Relaxed structures: P4/nmm BiOI(001) on F-43m GaAs(100)

2 cells of BiOI(001) on 2 of GaAs(100), with [1-10] along [001]; the film is strained by +0.0% and +0.0% in the plane and +0.5% along its normal. The learned potential PET-MAD placed the film on the substrate, for up to three pairs of terminations. DFT then relaxed up to 6 Å on each side of the interface, with the rest of the substrate held and the rest of the film rigid, and the same atoms of each slab alone.

The strained slab of P4/nmm BiOI(001) alone (8 Bi, 8 I and 8 O atoms), relaxed in r2SCAN+rVV10:
24
Lattice="3.9949 3.9949 0 -3.9949 3.9949 0 0 0 28.8" pbc="T T F"
I -0.002 2.005 6.686
I -0.001 5.998 6.689
Bi -2.01 3.997 8.547
Bi 1.986 3.998 8.548
O 1.991 2.002 9.763
O -0.007 3.997 9.765
O 3.99 3.999 9.764
O 1.99 5.995 9.764
Bi -0.007 2.002 10.984
Bi -0.007 5.997 10.984
I -2.005 4 12.829
I 1.99 4 12.829
I -0.007 2.001 15.973
I -0.007 5.996 15.973
Bi -2.004 3.999 17.819
Bi 1.991 3.999 17.819
O 1.991 2 19.037
O -0.007 3.998 19.04
O 3.988 3.998 19.04
O 1.991 5.995 19.037
Bi -0.011 1.999 20.256
Bi -0.011 5.994 20.256
I -2.001 4 22.114
I 1.994 4 22.114

The interface (16 As, 8 Bi, 16 Ga, 8 I and 8 O atoms), relaxed in r2SCAN+rVV10:
56
Lattice="3.9949 3.9949 0 -3.9949 3.9949 0 0 0 56" pbc="T T F"
As 0.002 5.972 7.357
Ga -1.498 5.989 9.143
Ga 1.494 5.989 9.149
As -1.999 3.994 10.469
As 1.998 3.991 10.47
Ga 0 0.022 11.902
Ga -0.001 3.974 11.901
As 0 1.998 13.317
As 0 5.992 13.317
Ga -1.998 1.998 14.729
Ga 1.998 1.998 14.729
As -1.998 3.995 16.142
As 1.997 3.995 16.142
Ga 0 0 17.554
Ga 0 3.995 17.554
As 0 1.998 18.967
As 0 5.992 18.967
Ga -1.998 1.998 20.379
Ga 1.998 1.998 20.379
As -1.998 3.995 21.791
As 1.997 3.995 21.791
Ga 0 0 23.204
Ga 0 3.995 23.204
As 0 1.998 24.617
As -0.001 5.993 24.601
Ga -1.98 5.996 26.021
Ga 1.979 5.996 26.017
As -2.002 3.996 27.449
As 1.995 4.001 27.449
Ga -0.004 0.516 28.78
Ga -0.004 3.489 28.777
As 0.017 2.004 30.562
I -1.972 4.004 33.253
I 2.024 4.003 33.253
Bi 0.026 2.006 35.088
Bi 0.026 6 35.101
O -1.972 2.006 36.312
O -3.969 4.002 36.311
O 0.026 4.005 36.311
O -1.97 6.001 36.312
Bi -1.971 4.003 37.526
Bi 2.024 4.003 37.526
I 0.026 2.006 39.371
I 0.026 6.001 39.371
I -1.971 4.003 42.516
I 2.024 4.003 42.516
Bi 0.026 2.006 44.361
Bi 0.026 6.001 44.361
O -1.971 2.005 45.583
O -3.968 4.002 45.58
O 0.026 4.002 45.58
O -1.971 6 45.583
Bi -1.976 4.001 46.798
Bi 2.019 4.001 46.798
I 0.03 2.006 48.656
I 0.03 6.001 48.656
